Relaxed point defects in MgMoO4 (P2/c)

Each is one defect in a periodic cell, named by the atoms that it adds and removes. Nearby atoms may have rearranged, and its site needn't be the most stable one. Unless it was free, the lattice is the bulk crystal's, which may come from another functional.

Sc in place of one Mg atom (Mg15Mo16O64Sc, atomic moments summing to 0.9 μB), loosely relaxed in r2SCAN:
96
Lattice="9.3801 -5.7002 0.0075 -9.3801 -5.7002 -0.0075 0.0024 -5.7002 -9.7688" pbc="T T T"
O -3.359 -14.854 -9.475
O 1.341 -14.845 -9.51
O -3.352 -9.156 -9.478
O 1.332 -9.161 -9.477
O -3.552 -12.081 -9.298
O 1.154 -12.093 -9.292
O 5.845 -12.095 -9.289
O 1.148 -6.389 -9.299
Mo -2.356 -13.168 -8.555
Mg -4.684 -10.393 -8.558
Mg 0.007 -10.407 -8.553
Mo -2.346 -7.483 -8.559
Sc 0.009 -16.034 -8.547
Mo 2.369 -13.171 -8.548
Mg 4.692 -10.395 -8.547
Mo 2.357 -7.484 -8.546
O -5.832 -12.096 -7.82
O -1.144 -12.092 -7.81
O 3.564 -12.078 -7.807
O -1.137 -6.389 -7.806
O -1.335 -14.844 -7.599
O -6.011 -9.151 -7.643
O -1.321 -9.161 -7.627
O 3.363 -9.156 -7.626
O 1.32 -13.652 -7.056
O -3.353 -7.938 -7.043
O 1.33 -7.942 -7.042
O 6.019 -7.941 -7.018
O -3.536 -10.708 -6.862
O 1.152 -10.708 -6.849
O 5.827 -10.705 -6.843
O 1.147 -5.022 -6.834
Mg 0 -12.412 -6.113
Mo -7.002 -9.597 -6.09
Mo -2.337 -9.633 -6.114
Mo 2.35 -9.629 -6.108
Mo 6.991 -9.618 -6.056
Mg -4.689 -6.711 -6.115
Mg 0.01 -6.703 -6.1
Mg 4.696 -6.69 -6.102
O -5.805 -10.712 -5.379
O -1.136 -10.709 -5.368
O 3.55 -10.708 -5.365
O -1.159 -5 -5.366
O -6.019 -7.945 -5.187
O -1.317 -7.937 -5.187
O 3.363 -7.932 -5.197
O 8.041 -7.938 -5.158
O -3.351 -9.163 -4.604
O 1.335 -9.154 -4.599
O 5.993 -9.165 -4.565
O -8.057 -9.149 -4.591
O 1.141 -12.089 -4.412
O -3.543 -6.4 -4.415
O 1.147 -6.372 -4.412
O 5.839 -6.392 -4.4
Mg -4.687 -10.394 -3.673
Mg 0.009 -10.39 -3.668
Mg 4.692 -10.438 -3.663
Mo -7.046 -7.474 -3.665
Mo -2.328 -7.475 -3.677
Mo 2.348 -7.457 -3.688
Mg 0.001 -4.691 -3.668
Mo 7.044 -7.456 -3.642
O -1.138 -12.071 -2.921
O -5.827 -6.4 -2.93
O -1.134 -6.388 -2.925
O 3.552 -6.39 -2.93
O 3.393 -9.163 -2.765
O -6.021 -9.162 -2.738
O -1.317 -9.151 -2.748
O -1.328 -3.454 -2.739
O -3.353 -7.944 -2.155
O 1.348 -7.939 -2.17
O 6.028 -7.931 -2.132
O 1.325 -2.237 -2.147
O 1.164 -10.702 -1.971
O -3.541 -5.009 -1.969
O 1.144 -5.009 -1.966
O 5.817 -5.01 -1.959
Mo -2.368 -9.6 -1.251
Mo 2.393 -9.618 -1.272
Mg -4.685 -6.709 -1.229
Mg 0.012 -6.712 -1.222
Mg 4.691 -6.693 -1.227
Mo -2.341 -3.928 -1.228
Mo 2.346 -3.933 -1.221
Mg 0.002 -1.001 -1.233
O -1.141 -10.718 -0.496
O -5.82 -5.004 -0.494
O -1.143 -5.007 -0.486
O 3.546 -5.009 -0.476
O -1.313 -7.948 -0.28
O 3.37 -7.941 -0.311
O -1.32 -2.24 -0.294
O 3.363 -2.239 -0.293

Sc in place of one Mg atom (Mg15Mo16O64Sc, charge +1), loosely relaxed in HSE06:
96
Lattice="9.3801 -5.7002 0.0075 -9.3801 -5.7002 -0.0075 0.0024 -5.7002 -9.7688" pbc="T T T"
O -3.35 -14.86 -9.493
O 1.336 -14.854 -9.493
O -3.345 -9.153 -9.481
O 1.343 -9.158 -9.493
O -3.533 -12.106 -9.286
O 1.163 -12.105 -9.281
O 5.849 -12.11 -9.273
O 1.148 -6.398 -9.282
Mo 2.352 -13.166 -8.551
Mo -2.352 -7.484 -8.552
Sc 0.003 -16.04 -8.548
Mo -2.346 -13.164 -8.547
Mg -4.678 -10.382 -8.55
Mg 0.003 -10.376 -8.549
Mg 4.683 -10.383 -8.549
Mo 2.357 -7.484 -8.545
O -5.843 -12.11 -7.826
O -1.156 -12.104 -7.818
O 3.539 -12.107 -7.813
O -1.144 -6.399 -7.817
O -1.332 -14.853 -7.606
O -6.025 -9.16 -7.612
O -1.338 -9.158 -7.607
O 3.35 -9.153 -7.617
O 1.324 -13.655 -7.065
O 1.339 -7.944 -7.051
O -3.35 -7.94 -7.048
O 6.033 -7.946 -7.036
O -3.533 -10.698 -6.839
O 1.159 -10.693 -6.835
O 5.839 -10.685 -6.833
O 1.16 -4.998 -6.829
Mg -0.003 -12.42 -6.105
Mo -7.006 -9.612 -6.096
Mo -2.341 -9.635 -6.107
Mo 2.347 -9.626 -6.105
Mo 6.995 -9.619 -6.062
Mg -4.692 -6.723 -6.11
Mg 0.001 -6.735 -6.098
Mg 4.698 -6.714 -6.101
O -5.834 -10.693 -5.378
O -1.151 -10.696 -5.373
O 3.538 -10.693 -5.377
O -1.172 -4.985 -5.38
O -6.033 -7.952 -5.188
O -1.336 -7.944 -5.167
O 3.346 -7.931 -5.179
O 8.028 -7.943 -5.153
O -8.04 -9.157 -4.614
O -3.347 -9.162 -4.602
O 1.344 -9.154 -4.599
O 6.007 -9.169 -4.583
O 1.159 -12.111 -4.394
O -3.536 -6.415 -4.399
O 1.15 -6.39 -4.402
O 5.848 -6.412 -4.385
Mg -4.689 -10.387 -3.669
Mg 0.005 -10.379 -3.663
Mg 4.691 -10.424 -3.661
Mo -7.039 -7.479 -3.665
Mo -2.338 -7.477 -3.673
Mo 2.338 -7.458 -3.681
Mg -0.002 -4.679 -3.666
Mo 7.045 -7.459 -3.641
O -1.147 -12.09 -2.929
O -5.841 -6.415 -2.94
O -1.155 -6.411 -2.937
O 3.536 -6.412 -2.938
O -6.03 -9.162 -2.735
O -1.338 -9.156 -2.724
O 3.375 -9.169 -2.739
O -1.341 -3.454 -2.73
O 1.354 -7.944 -2.17
O 1.339 -2.243 -2.162
O -3.343 -7.951 -2.149
O 6.037 -7.931 -2.144
O -3.536 -4.992 -1.951
O 1.153 -4.996 -1.956
O 5.836 -4.992 -1.951
O 1.174 -10.684 -1.948
Mo 2.389 -9.62 -1.259
Mo -2.372 -9.613 -1.241
Mg -4.686 -6.723 -1.227
Mg 0.006 -6.721 -1.224
Mg 4.685 -6.715 -1.22
Mo -2.344 -3.927 -1.224
Mo 2.345 -3.935 -1.224
Mg 0.001 -1.035 -1.232
O -1.157 -10.698 -0.499
O -5.837 -4.986 -0.495
O -1.156 -4.993 -0.494
O 3.535 -4.998 -0.489
O -1.321 -7.955 -0.264
O 3.35 -7.945 -0.286
O -1.337 -2.244 -0.279
O 3.352 -2.24 -0.281

Sc in place of one Mg atom (Mg15Mo16O64Sc, atomic moments summing to 0.9 μB), loosely relaxed in HSE06:
96
Lattice="9.3801 -5.7002 0.0075 -9.3801 -5.7002 -0.0075 0.0024 -5.7002 -9.7688" pbc="T T T"
O 1.314 -14.848 -9.551
O -3.354 -14.866 -9.49
O -3.342 -9.159 -9.487
O 1.347 -9.167 -9.476
O -3.541 -12.109 -9.294
O 1.178 -12.146 -9.265
O 5.858 -12.113 -9.281
O 1.151 -6.402 -9.289
Mg -4.707 -10.369 -8.563
Mg 0.023 -10.41 -8.554
Mo -2.343 -7.485 -8.554
Sc 0.071 -16.022 -8.473
Mo -2.358 -13.169 -8.549
Mo 2.404 -13.215 -8.529
Mg 4.679 -10.395 -8.543
Mo 2.348 -7.488 -8.543
O -5.842 -12.117 -7.841
O -1.164 -12.109 -7.818
O 3.564 -12.091 -7.818
O -1.15 -6.399 -7.819
O -6.047 -9.146 -7.733
O -1.35 -14.848 -7.595
O -1.325 -9.161 -7.618
O 3.354 -9.156 -7.612
O 1.325 -13.656 -7.062
O -3.343 -7.937 -7.05
O 1.339 -7.949 -7.051
O 6.017 -7.933 -7.035
O -3.513 -10.689 -6.862
O 1.159 -10.696 -6.832
O 5.832 -10.687 -6.83
O 1.104 -5.021 -6.809
Mg 0.004 -12.434 -6.112
Mo -2.333 -9.624 -6.119
Mo 2.348 -9.625 -6.108
Mo 6.981 -9.613 -6.059
Mg -4.701 -6.734 -6.108
Mg 0.035 -6.683 -6.102
Mg 4.687 -6.692 -6.105
Mo -6.968 -9.567 -6.033
O -5.77 -10.707 -5.413
O -1.149 -10.693 -5.381
O 3.536 -10.696 -5.374
O -1.204 -4.977 -5.353
O -6.037 -7.939 -5.158
O -1.32 -7.926 -5.171
O 3.348 -7.931 -5.189
O 8.017 -7.935 -5.152
O -3.334 -9.162 -4.611
O 5.991 -9.162 -4.578
O 1.342 -9.149 -4.61
O -8.084 -9.115 -4.54
O 1.131 -12.084 -4.392
O -3.531 -6.419 -4.398
O 1.158 -6.381 -4.385
O 5.852 -6.406 -4.386
Mg -4.691 -10.375 -3.679
Mg 0.005 -10.375 -3.672
Mg 4.683 -10.442 -3.66
Mo -7.093 -7.484 -3.659
Mo -2.326 -7.483 -3.673
Mo 2.348 -7.46 -3.688
Mg 0.005 -4.67 -3.661
Mo 7.039 -7.461 -3.638
O -1.156 -12.089 -2.922
O -5.852 -6.436 -2.944
O -1.149 -6.417 -2.925
O 3.546 -6.407 -2.944
O 3.373 -9.171 -2.76
O -6.031 -9.168 -2.71
O -1.334 -9.16 -2.726
O -1.347 -3.457 -2.727
O -3.34 -7.95 -2.156
O 1.354 -7.942 -2.189
O 6.032 -7.932 -2.142
O 1.326 -2.232 -2.132
O 1.167 -10.687 -1.97
O -3.534 -4.997 -1.955
O 5.842 -4.989 -1.951
O 1.154 -4.997 -1.939
Mo 2.379 -9.617 -1.274
Mo -2.361 -9.611 -1.233
Mg -4.699 -6.734 -1.24
Mg 0.03 -6.73 -1.202
Mg 4.684 -6.711 -1.224
Mo -2.344 -3.928 -1.223
Mo 2.353 -3.936 -1.211
Mg -0.005 -1.008 -1.219
O -1.156 -10.686 -0.488
O -5.844 -4.995 -0.521
O -1.155 -4.996 -0.491
O 3.543 -5.007 -0.485
O 3.356 -7.951 -0.325
O -1.335 -7.947 -0.267
O -1.334 -2.24 -0.284
O 3.353 -2.248 -0.276

Co in place of one Mg atom (CoMg15Mo16O64, charge +1), loosely relaxed in r2SCAN:
96
Lattice="9.3801 -5.7002 0.0075 -9.3801 -5.7002 -0.0075 0.0024 -5.7002 -9.7688" pbc="T T T"
O -3.352 -14.857 -9.496
O -3.361 -9.125 -9.477
O 1.326 -9.12 -9.473
O 1.237 -14.95 -9.388
O -3.524 -12.098 -9.286
O 1.127 -12.091 -9.287
O 5.832 -12.098 -9.289
O 1.108 -6.286 -9.24
Co 0.002 -16.232 -8.55
Mo -2.295 -13.171 -8.585
Mg -4.685 -10.383 -8.555
Mo -2.329 -7.448 -8.556
Mo 2.302 -13.171 -8.512
Mg 0.002 -10.369 -8.549
Mg 4.69 -10.384 -8.544
Mo 2.335 -7.45 -8.543
O -1.104 -6.283 -7.857
O -5.826 -12.098 -7.811
O -1.121 -12.09 -7.812
O 3.531 -12.098 -7.813
O -1.233 -14.949 -7.711
O -6.023 -9.156 -7.612
O -1.322 -9.119 -7.626
O 3.365 -9.125 -7.622
O 1.323 -13.61 -6.999
O 6.107 -7.983 -7.045
O -3.327 -7.902 -7.033
O 1.328 -7.909 -7.036
O 1.074 -4.934 -6.969
O -3.537 -10.698 -6.861
O 1.155 -10.68 -6.854
O 5.855 -10.722 -6.855
Mg -0.007 -12.378 -6.096
Mo -7.049 -9.628 -6.122
Mo -2.341 -9.622 -6.109
Mo 2.362 -9.618 -6.1
Mo 7.057 -9.643 -6.125
Mg -4.701 -6.715 -6.11
Mg -0.008 -6.686 -6.113
Mg 4.721 -6.739 -6.118
O -5.874 -10.736 -5.391
O -1.137 -10.7 -5.372
O 3.556 -10.713 -5.374
O -1.125 -5.018 -5.381
O -6.034 -7.973 -5.199
O -1.325 -7.935 -5.176
O 3.37 -7.946 -5.167
O 8.069 -7.948 -5.174
O -8.054 -9.179 -4.604
O -3.359 -9.175 -4.6
O 1.339 -9.163 -4.589
O 6.043 -9.196 -4.615
O 1.15 -12.09 -4.405
O -3.549 -6.414 -4.399
O 1.155 -6.387 -4.421
O 5.841 -6.415 -4.416
Mg -4.689 -10.426 -3.669
Mg 0.007 -10.398 -3.668
Mg 4.691 -10.4 -3.66
Mo -7.04 -7.48 -3.673
Mo -2.336 -7.481 -3.664
Mo 2.33 -7.482 -3.659
Mo 7.052 -7.48 -3.662
Mg -0.005 -4.699 -3.661
O -1.151 -12.088 -2.91
O -5.826 -6.415 -2.938
O -1.147 -6.389 -2.925
O 3.542 -6.416 -2.908
O -6.019 -9.176 -2.737
O -1.323 -9.177 -2.734
O 3.34 -9.196 -2.707
O -1.337 -3.463 -2.741
O 6.014 -7.946 -2.155
O 1.328 -2.236 -2.153
O -3.343 -7.972 -2.137
O 1.314 -7.948 -2.148
O -3.553 -5.012 -1.954
O 1.139 -5 -1.957
O 1.127 -10.718 -1.949
O 5.876 -5.036 -1.939
Mo -2.328 -9.628 -1.216
Mo 2.325 -9.644 -1.196
Mg -4.676 -6.714 -1.226
Mg 0.01 -6.679 -1.233
Mg 4.661 -6.739 -1.205
Mo -2.359 -3.918 -1.228
Mo 2.343 -3.922 -1.22
Mg 0.011 -0.986 -1.216
O -5.852 -5.023 -0.475
O -1.153 -4.98 -0.475
O 3.539 -4.998 -0.468
O -1.071 -10.635 -0.362
O 3.275 -7.984 -0.277
O -1.32 -7.91 -0.329
O -1.324 -2.209 -0.293
O 3.331 -2.202 -0.296

Co in place of one Mg atom (CoMg15Mo16O64, charge +3, atomic moments summing to 1.8 μB), loosely relaxed in r2SCAN:
96
Lattice="9.3801 -5.7002 0.0075 -9.3801 -5.7002 -0.0075 0.0024 -5.7002 -9.7688" pbc="T T T"
O -3.285 -14.852 -9.464
O -3.381 -9.119 -9.479
O 1.336 -9.114 -9.472
O 1.113 -15 -9.301
O -3.53 -12.076 -9.298
O 1.119 -12.102 -9.28
O 5.827 -12.102 -9.284
O 1.108 -6.28 -9.247
Mo -2.291 -13.135 -8.641
Mg 4.702 -10.371 -8.56
Mo -2.328 -7.452 -8.56
Co 0.003 -16.201 -8.55
Mo 2.294 -13.135 -8.459
Mg -4.697 -10.37 -8.539
Mg 0.002 -10.34 -8.549
Mo 2.335 -7.453 -8.539
O -1.108 -15.002 -7.8
O -5.821 -12.102 -7.815
O -1.114 -12.104 -7.82
O 3.535 -12.077 -7.802
O -1.103 -6.278 -7.848
O -6.087 -9.151 -7.64
O -1.332 -9.114 -7.627
O 3.386 -9.121 -7.62
O 6.196 -8.023 -7.058
O 1.281 -13.6 -6.985
O -3.334 -7.911 -7.034
O 1.332 -7.91 -7.045
O 1.056 -4.944 -6.981
O -3.54 -10.716 -6.862
O 1.164 -10.672 -6.853
O 5.883 -10.701 -6.874
Mg -0.03 -12.35 -6.075
Mo -7.06 -9.623 -6.093
Mo -2.352 -9.628 -6.113
Mo 2.384 -9.621 -6.111
Mg -4.702 -6.75 -6.107
Mg -0.02 -6.686 -6.126
Mg 4.744 -6.744 -6.131
Mo 6.968 -9.62 -6.01
O -5.881 -10.732 -5.401
O -1.137 -10.693 -5.373
O 3.572 -10.726 -5.388
O -1.145 -4.988 -5.387
O -6.056 -7.994 -5.216
O 8.043 -7.955 -5.157
O -1.318 -7.933 -5.171
O 3.371 -7.927 -5.189
O -3.355 -9.181 -4.598
O 5.978 -9.239 -4.572
O 1.367 -9.147 -4.584
O 1.306 -3.477 -4.596
O 1.151 -12.085 -4.396
O -3.547 -6.431 -4.407
O 5.846 -6.439 -4.406
O 1.148 -6.342 -4.444
Mg 4.69 -10.515 -3.661
Mg -4.689 -10.432 -3.668
Mg 0.029 -10.379 -3.681
Mo -7.057 -7.488 -3.663
Mo -2.321 -7.488 -3.675
Mo 2.308 -7.452 -3.713
Mo 7.075 -7.45 -3.609
Mg -0.026 -4.678 -3.649
O -1.145 -12.042 -2.886
O -5.83 -6.432 -2.931
O -1.148 -6.384 -2.935
O 3.537 -6.44 -2.916
O -6.023 -9.181 -2.738
O -1.301 -9.177 -2.733
O 3.403 -9.239 -2.749
O -1.365 -3.447 -2.746
O 1.339 -7.954 -2.165
O 1.321 -2.234 -2.158
O -3.321 -7.994 -2.121
O 6.013 -7.926 -2.133
O 1.14 -4.993 -1.956
O 1.147 -10.69 -1.942
O -3.57 -5.025 -1.94
O 5.885 -5.031 -1.927
Mo 2.413 -9.621 -1.311
Mg 0.032 -6.649 -1.255
Mo -2.316 -9.623 -1.244
Mg -4.676 -6.75 -1.231
Mg 4.638 -6.745 -1.19
Mo -2.381 -3.92 -1.218
Mo 2.354 -3.928 -1.215
Mg 0.024 -0.987 -1.203
O -5.882 -5.001 -0.455
O -1.163 -4.972 -0.476
O 3.543 -5.016 -0.467
O -1.053 -10.645 -0.349
O 3.186 -8.023 -0.265
O -1.278 -7.9 -0.346
O -1.327 -2.21 -0.285
O 3.338 -2.212 -0.295

Co in place of one Mg atom (CoMg15Mo16O64, charge -1, atomic moments summing to 2 μB), loosely relaxed in r2SCAN:
96
Lattice="9.3801 -5.7002 0.0075 -9.3801 -5.7002 -0.0075 0.0024 -5.7002 -9.7688" pbc="T T T"
O -3.355 -14.852 -9.465
O 1.311 -14.888 -9.459
O -3.365 -9.161 -9.485
O 1.332 -9.162 -9.47
O -3.542 -12.085 -9.3
O 1.143 -12.104 -9.288
O 5.822 -12.091 -9.281
O 1.159 -6.385 -9.279
Mo -2.345 -13.175 -8.567
Mg -4.707 -10.398 -8.561
Mo -2.348 -7.477 -8.555
Co 0.002 -16.247 -8.55
Mo 2.35 -13.176 -8.53
Mg 0.002 -10.402 -8.549
Mg 4.712 -10.397 -8.538
Mo 2.353 -7.478 -8.545
O -5.816 -12.092 -7.819
O -1.138 -12.102 -7.81
O 3.548 -12.085 -7.8
O -1.153 -6.384 -7.82
O -1.305 -14.885 -7.638
O -6.02 -9.152 -7.641
O -1.326 -9.161 -7.627
O 3.369 -9.162 -7.613
O 1.342 -13.617 -7.012
O -3.357 -7.942 -7.017
O 1.331 -7.927 -7.024
O 6.037 -7.938 -7.034
O -3.547 -10.704 -6.859
O 1.144 -10.701 -6.854
O 1.131 -4.97 -6.89
O 5.847 -10.704 -6.838
Mg -0.003 -12.39 -6.11
Mo -7.044 -9.626 -6.117
Mo -2.353 -9.62 -6.114
Mo 2.345 -9.624 -6.103
Mo 7.079 -9.626 -6.123
Mg -4.68 -6.693 -6.106
Mg 0 -6.683 -6.112
Mg 4.689 -6.702 -6.112
O -5.839 -10.718 -5.375
O -1.145 -10.701 -5.371
O 3.545 -10.706 -5.36
O -1.118 -5.015 -5.358
O -6.015 -7.936 -5.18
O -1.326 -7.933 -5.181
O 3.371 -7.946 -5.171
O 8.061 -7.936 -5.182
O -8.053 -9.166 -4.588
O -3.36 -9.165 -4.594
O 1.327 -9.168 -4.595
O 6.04 -9.159 -4.583
O 1.14 -12.092 -4.415
O -3.541 -6.394 -4.403
O 1.156 -6.411 -4.405
O 5.831 -6.391 -4.412
Mg -4.689 -10.403 -3.669
Mg -0.005 -10.405 -3.67
Mg 4.691 -10.372 -3.661
Mo -7.04 -7.473 -3.675
Mo -2.337 -7.473 -3.662
Mo 2.362 -7.488 -3.65
Mo 7.021 -7.487 -3.673
Mg 0.007 -4.706 -3.659
O -1.154 -12.11 -2.925
O -5.835 -6.395 -2.935
O -1.137 -6.392 -2.916
O 3.552 -6.391 -2.911
O -6.018 -9.166 -2.743
O -1.325 -9.165 -2.749
O 3.343 -9.158 -2.74
O -1.325 -3.468 -2.735
O -3.362 -7.935 -2.157
O 6.012 -7.945 -2.151
O 1.322 -7.936 -2.139
O 1.329 -2.233 -2.149
O 1.12 -10.716 -1.972
O -3.543 -5.005 -1.969
O 1.147 -5 -1.957
O 5.841 -5.017 -1.954
Mo -2.334 -9.625 -1.221
Mo 2.303 -9.627 -1.199
Mg -4.698 -6.692 -1.231
Mg 0.006 -6.69 -1.219
Mg 4.693 -6.703 -1.21
Mo -2.343 -3.923 -1.225
Mo 2.356 -3.919 -1.215
Mg 0.003 -0.983 -1.218
O -5.843 -5.005 -0.492
O -1.142 -5 -0.474
O 3.549 -5.005 -0.47
O -1.128 -10.67 -0.441
O -1.339 -7.917 -0.317
O 3.346 -7.939 -0.288
O -1.328 -2.226 -0.306
O 3.36 -2.243 -0.314

Co in place of one Mg atom (CoMg15Mo16O64, atomic moments summing to 3 μB), relaxed in r2SCAN:
96
Lattice="9.3801 -5.7002 0.0075 -9.3801 -5.7002 -0.0075 0.0024 -5.7002 -9.7688" pbc="T T T"
O -3.358 -14.859 -9.482
O -3.361 -9.155 -9.481
O 1.333 -9.158 -9.471
O 1.309 -14.882 -9.449
O -3.54 -12.092 -9.291
O 1.14 -12.096 -9.291
O 5.835 -12.095 -9.287
O 1.139 -6.386 -9.286
Mo -2.329 -13.173 -8.564
Mg -4.689 -10.397 -8.552
Mo -2.34 -7.472 -8.553
Co 0.002 -16.143 -8.547
Mo 2.334 -13.174 -8.535
Mg 0.002 -10.393 -8.549
Mg 4.694 -10.397 -8.547
Mo 2.345 -7.472 -8.546
O -5.829 -12.096 -7.812
O -1.135 -12.096 -7.807
O 3.546 -12.093 -7.809
O -1.134 -6.387 -7.812
O -1.304 -14.882 -7.65
O -6.016 -9.159 -7.624
O -1.328 -9.158 -7.627
O 3.365 -9.156 -7.617
O 1.338 -13.62 -7.016
O 6.044 -7.951 -7.032
O -3.355 -7.936 -7.034
O 1.333 -7.93 -7.031
O -3.543 -10.709 -6.854
O 5.844 -10.714 -6.85
O 1.136 -4.981 -6.856
O 1.148 -10.698 -6.85
Mg 0 -12.391 -6.103
Mo -7.029 -9.624 -6.109
Mo -2.347 -9.626 -6.111
Mo 2.352 -9.625 -6.102
Mo 7.044 -9.631 -6.114
Mg -4.69 -6.707 -6.112
Mg 0.001 -6.693 -6.109
Mg 4.697 -6.715 -6.108
O -5.837 -10.717 -5.371
O -1.142 -10.702 -5.367
O 3.55 -10.709 -5.364
O -1.134 -5.004 -5.369
O -6.018 -7.942 -5.182
O -1.327 -7.935 -5.181
O 3.366 -7.943 -5.172
O 8.058 -7.936 -5.176
O -8.046 -9.162 -4.59
O -3.361 -9.165 -4.599
O 1.333 -9.163 -4.589
O 6.03 -9.171 -4.596
O 1.146 -12.088 -4.406
O -3.544 -6.397 -4.411
O 1.149 -6.395 -4.409
O 5.837 -6.399 -4.407
Mg -4.689 -10.406 -3.669
Mg 0 -10.394 -3.665
Mg 4.691 -10.396 -3.661
Mo -7.038 -7.472 -3.669
Mo -2.339 -7.472 -3.669
Mo 2.343 -7.477 -3.659
Mo 7.04 -7.477 -3.663
Mg 0.003 -4.694 -3.665
O -1.146 -12.095 -2.921
O -5.832 -6.398 -2.927
O -1.143 -6.388 -2.925
O 3.546 -6.4 -2.916
O -6.017 -9.166 -2.738
O -1.332 -9.162 -2.747
O 3.353 -9.171 -2.726
O -1.331 -3.463 -2.741
O -3.359 -7.941 -2.155
O 6.017 -7.943 -2.151
O 1.325 -7.936 -2.147
O 1.33 -2.234 -2.148
O 1.136 -10.704 -1.96
O -3.547 -5.008 -1.965
O 1.144 -5.001 -1.962
O 5.84 -5.016 -1.957
Mo -2.348 -9.623 -1.228
Mo 2.339 -9.631 -1.208
Mg -4.688 -6.706 -1.225
Mg 0.003 -6.69 -1.227
Mg 4.685 -6.715 -1.214
Mo -2.349 -3.924 -1.227
Mo 2.35 -3.925 -1.218
Mg 0.002 -0.992 -1.221
O -1.132 -10.681 -0.473
O -5.841 -5.014 -0.479
O -1.146 -4.998 -0.479
O 3.545 -5.01 -0.475
O 3.339 -7.952 -0.29
O -1.335 -7.919 -0.313
O -1.329 -2.23 -0.299
O 3.358 -2.236 -0.296

Co in place of one Mg atom (CoMg15Mo16O64, charge +2, atomic moments summing to 4.8 μB), loosely relaxed in r2SCAN:
96
Lattice="9.3801 -5.7002 0.0075 -9.3801 -5.7002 -0.0075 0.0024 -5.7002 -9.7688" pbc="T T T"
O -3.307 -14.85 -9.465
O -3.381 -9.151 -9.487
O 1.34 -9.147 -9.472
O 1.185 -14.95 -9.393
O -3.541 -12.068 -9.298
O 1.134 -12.106 -9.286
O 5.824 -12.1 -9.287
O 1.133 -6.353 -9.262
Co 0.006 -16.036 -8.551
Mo -2.325 -13.14 -8.615
Mg 4.703 -10.383 -8.566
Mo -2.341 -7.466 -8.556
Mo 2.328 -13.138 -8.483
Mg -4.696 -10.382 -8.531
Mg 0.003 -10.366 -8.55
Mo 2.343 -7.464 -8.542
O -5.82 -12.1 -7.812
O -1.129 -12.11 -7.813
O 3.547 -12.067 -7.801
O -1.133 -6.36 -7.831
O -1.18 -14.955 -7.705
O -1.337 -9.151 -7.627
O 3.385 -9.15 -7.613
O -6.067 -9.149 -7.64
O 1.313 -13.599 -7.003
O 6.126 -7.995 -7.046
O -3.356 -7.94 -7.036
O 1.338 -7.928 -7.037
O 5.868 -10.702 -6.868
O 1.103 -4.961 -6.921
O -3.543 -10.726 -6.85
O 1.157 -10.687 -6.847
Mg -0.018 -12.365 -6.084
Mo -7.04 -9.62 -6.089
Mo -2.349 -9.633 -6.115
Mo 2.376 -9.627 -6.11
Mg -4.693 -6.742 -6.107
Mg -0.011 -6.692 -6.134
Mg 4.728 -6.732 -6.121
Mo 6.971 -9.617 -6.031
O -5.855 -10.72 -5.385
O -1.139 -10.698 -5.365
O 3.565 -10.724 -5.374
O -1.149 -4.984 -5.387
O -6.041 -7.97 -5.2
O -1.319 -7.935 -5.179
O 3.368 -7.93 -5.188
O 8.039 -7.945 -5.163
O -8.067 -9.168 -4.602
O -3.354 -9.174 -4.594
O 1.362 -9.151 -4.578
O 5.983 -9.217 -4.577
O 1.148 -12.087 -4.394
O -3.544 -6.415 -4.416
O 1.144 -6.352 -4.438
O 5.844 -6.429 -4.398
Mg 4.693 -10.494 -3.663
Mg -4.688 -10.418 -3.668
Mg 0.024 -10.383 -3.673
Mo -7.05 -7.481 -3.658
Mo -2.329 -7.482 -3.68
Mo 2.313 -7.453 -3.708
Mg -0.019 -4.682 -3.657
Mo 7.069 -7.455 -3.616
O -1.14 -12.055 -2.892
O -5.833 -6.415 -2.924
O -1.145 -6.39 -2.937
O 3.54 -6.43 -2.924
O -1.359 -3.452 -2.752
O -6.023 -9.173 -2.742
O -1.309 -9.17 -2.734
O 3.402 -9.218 -2.747
O 1.346 -7.944 -2.16
O 1.321 -2.232 -2.152
O -3.337 -7.971 -2.138
O 6.015 -7.931 -2.134
O -3.563 -5.025 -1.956
O 1.141 -4.996 -1.963
O 1.153 -10.682 -1.94
O 5.858 -5.019 -1.943
Mo 2.414 -9.614 -1.293
Mo -2.334 -9.621 -1.248
Mg -4.684 -6.74 -1.232
Mg 0.02 -6.666 -1.246
Mg 4.656 -6.731 -1.201
Mo -2.373 -3.928 -1.22
Mo 2.352 -3.931 -1.215
Mg 0.013 -0.992 -1.193
O -5.866 -4.999 -0.458
O -1.155 -4.988 -0.482
O 3.545 -5.022 -0.477
O -1.1 -10.665 -0.406
O 3.257 -7.994 -0.276
O -1.31 -7.901 -0.328
O -1.336 -2.228 -0.292
O 3.355 -2.234 -0.294
